Relaxed surfaces of LiZnCl3 (R-3)

Miller indices refer to the conventional cell with roughly a = 6.3 Å, c = 17.6 Å. A slab's termination, or an adsorbate's site, needn't be the most stable one. Unless it was free, the lattice is the bulk crystal's, which may come from another functional.

A (0001) slab (18 Cl, 6 Li and 6 Zn atoms), relaxed in r2SCAN:
30
Lattice="6.2387 0 0 -3.1193 5.4028 0 0 0 30.6979" pbc="T T F"
Cl 2.167 0.03 8.147
Cl 5.129 1.862 8.147
Cl 2.062 3.511 8.147
Li 0 0 9.214
Zn 0 3.602 9.288
Zn 3.119 1.801 9.46
Cl 1.024 1.863 10.925
Cl -2.018 3.585 10.925
Cl 0.994 5.358 10.925
Li 0 0 12.308
Li 0 3.602 12.653
Cl 1.97 0.05 13.956
Cl 5.21 1.681 13.956
Cl 2.178 3.672 13.956
Zn 3.119 1.801 15.129
Zn 0 0 15.569
Cl 4.148 0.12 16.742
Cl 1.15 1.751 16.742
Cl 4.06 3.532 16.742
Li 0 3.602 18.045
Li 3.119 1.801 18.39
Cl -0.994 1.845 19.773
Cl 2.018 3.619 19.773
Cl -1.024 5.341 19.773
Zn 0 0 21.238
Zn 0 3.602 21.41
Li 3.119 1.801 21.484
Cl 0.952 1.771 22.551
Cl -2.062 3.693 22.551
Cl 1.11 5.342 22.551

A (0001) slab (18 Cl, 6 Li and 6 Zn atoms), relaxed in r2SCAN:
30
Lattice="6.2387 0 0 -3.1193 5.4028 0 0 0 31.0609" pbc="T T F"
Cl 4.064 0.05 8.243
Cl 1.131 1.859 8.243
Cl 4.163 3.494 8.243
Zn 0 0 8.452
Li 0 3.602 9.469
Li 3.119 1.801 9.778
Cl -0.937 1.844 11.246
Cl 1.991 3.669 11.246
Cl -1.054 5.293 11.246
Zn 0 0 12.51
Zn 0 3.602 12.78
Cl 0.917 1.745 14.04
Cl -2.067 3.736 14.04
Cl 1.15 5.325 14.04
Li 3.119 1.801 15.168
Li 0 0 15.893
Cl 2.202 0.056 17.021
Cl 5.089 1.879 17.021
Cl 2.067 3.468 17.021
Zn 0 3.602 18.281
Zn 3.119 1.801 18.55
Cl 1.054 1.911 19.815
Cl -1.991 3.535 19.815
Cl 0.937 5.36 19.815
Li 0 0 21.283
Li 0 3.602 21.591
Zn 3.119 1.801 22.609
Cl -0.944 1.751 22.818
Cl 2.075 3.71 22.818
Cl -1.131 5.345 22.818

A (10-11) slab (18 Cl, 6 Li and 6 Zn atoms), relaxed in r2SCAN with the first 12 atoms held:
30
Lattice="6.2387 0 0 -3.1193 6.0516 0 0 0 28.9019" pbc="T T F"
Cl 2.077 1.464 11.556
Cl 1.043 4.587 12.188
Zn 3.119 3.452 12.682
Cl 5.084 1.94 13.081
Li 3.119 0.205 13.695
Cl -2.197 5.182 14.097
Cl 2.197 2.477 14.805
Li 0 1.403 15.207
Cl 1.154 5.72 15.821
Zn 3.119 4.208 16.22
Cl -1.043 3.072 16.714
Cl 1.043 0.144 17.346
Cl 4.587 2.505 6.688
Cl 1.544 0.113 7.61
Zn 0.026 1.751 7.889
Li 3.559 4.016 8.206
Cl 1.118 3.595 8.829
Li -0.225 5.971 9.722
Cl 5.241 0.907 9.827
Cl -1.911 4.131 10.607
Zn 0.008 2.664 11.131
Zn -0.008 4.995 17.771
Cl 1.911 3.529 18.295
Cl 4.117 0.701 19.075
Li 0.225 1.689 19.18
Cl -1.118 4.064 20.073
Li 2.68 3.644 20.696
Zn -0.026 5.909 21.013
Cl 1.575 1.495 21.292
Cl 1.652 5.155 22.214

A (01-12) slab (18 Cl, 6 Li and 6 Zn atoms), relaxed in r2SCAN with the first 12 atoms held:
30
Lattice="6.2387 0 0 0 6.8082 0 0 0 27.8818" pbc="T T F"
Cl 5.084 1.441 11.615
Cl 4.274 4.691 11.682
Zn 3.119 2.731 12.5
Li 0 6.289 12.596
Cl 1.043 3.846 13.038
Cl 2.197 0.486 13.147
Cl 4.042 2.788 14.735
Cl 5.196 6.237 14.844
Li 0 3.794 15.286
Zn 3.119 0.544 15.382
Cl 1.965 5.391 16.2
Cl 1.154 1.833 16.267
Cl 1.445 4.959 6.696
Zn 6.082 5.328 8.127
Cl 4.196 6.499 8.304
Li 2.964 4.319 8.437
Cl 5.233 3.201 8.642
Cl 2.09 2.378 10.194
Cl 1.031 5.666 10.167
Li 3.268 0.07 10.524
Zn 6.231 3.374 10.819
Zn 0.008 6.709 17.062
Li 2.971 3.204 17.358
Cl 4.149 0.896 17.688
Cl 5.208 4.417 17.715
Cl 1.006 0.073 19.24
Li 3.275 5.764 19.445
Cl 2.043 3.583 19.577
Zn 0.157 4.754 19.755
Cl 4.793 5.124 21.186
